Relaxed structures: P63/mmc PdTe(10-10) on F-43m ZnSe(110)

1 cell of PdTe(10-10) on 1 of ZnSe(110), with [1-210] along [1-10]; the film is strained by −1.1% and −4.3% in the plane and +4.0% along its normal. The learned potential PET-MAD placed the film on the substrate, for up to three pairs of terminations. DFT then relaxed up to 6 Å on each side of the interface, with the rest of the substrate held and the rest of the film rigid, and the same atoms of each slab alone.

The interface (8 Pd, 10 Se, 8 Te and 10 Zn atoms), relaxed in r2SCAN+rVV10:
36
Lattice="3.9914 0 0 0 5.6447 0 0 0 48" pbc="T T F"
Se 3.988 4.357 7.104
Zn 1.991 3.236 7.736
Zn 0.001 5.633 9.172
Se 1.995 1.408 9.274
Se 0.001 4.252 11.228
Zn 1.997 2.833 11.272
Zn 0 0 13.242
Se 1.996 1.411 13.242
Zn 1.996 2.822 15.237
Se 0 4.234 15.237
Zn 0 0 17.233
Se 1.996 1.411 17.233
Zn 1.996 2.822 19.229
Se 0 4.234 19.229
Zn 0 0.02 21.198
Se 1.995 1.426 21.247
Se 3.991 4.223 23.168
Zn 1.995 2.808 23.293
Zn 0.001 0.121 25.022
Se 1.996 1.463 25.335
Te 0 4.157 27.217
Pd 1.997 2.427 27.935
Pd 1.996 5.313 28.609
Te 0 1.223 29.469
Te 1.994 3.974 30.947
Pd 3.989 2.451 32.007
Pd 3.99 5.303 32.252
Te 1.994 1.057 33.413
Te 3.99 3.879 34.611
Pd 1.992 2.473 35.885
Pd 1.995 5.282 35.887
Te 3.991 1.054 37.121
Te 2.001 3.871 38.462
Pd 0.007 2.432 39.587
Pd 0.007 5.303 39.587
Te 2.004 1.046 40.875

The strained slab of P63/mmc PdTe(10-10) alone (8 Pd and 8 Te atoms), relaxed in r2SCAN+rVV10:
16
Lattice="3.9914 0 0 0 5.6447 0 0 0 26.88" pbc="T T F"
Te 0.007 3.832 6.616
Pd 2.002 2.43 7.888
Pd 2.003 5.234 7.888
Te 0.006 1.012 9.005
Te 1.997 3.838 10.357
Pd 0.001 2.423 11.562
Pd 0.001 5.255 11.564
Te 1.996 1.019 12.841
Te 0.001 3.841 14.039
Pd 1.994 2.435 15.313
Pd 1.998 5.244 15.314
Te 0.002 1.016 16.549
Te 2.003 3.833 17.89
Pd 0.009 2.394 19.015
Pd 0.01 5.265 19.014
Te 2.006 1.008 20.303
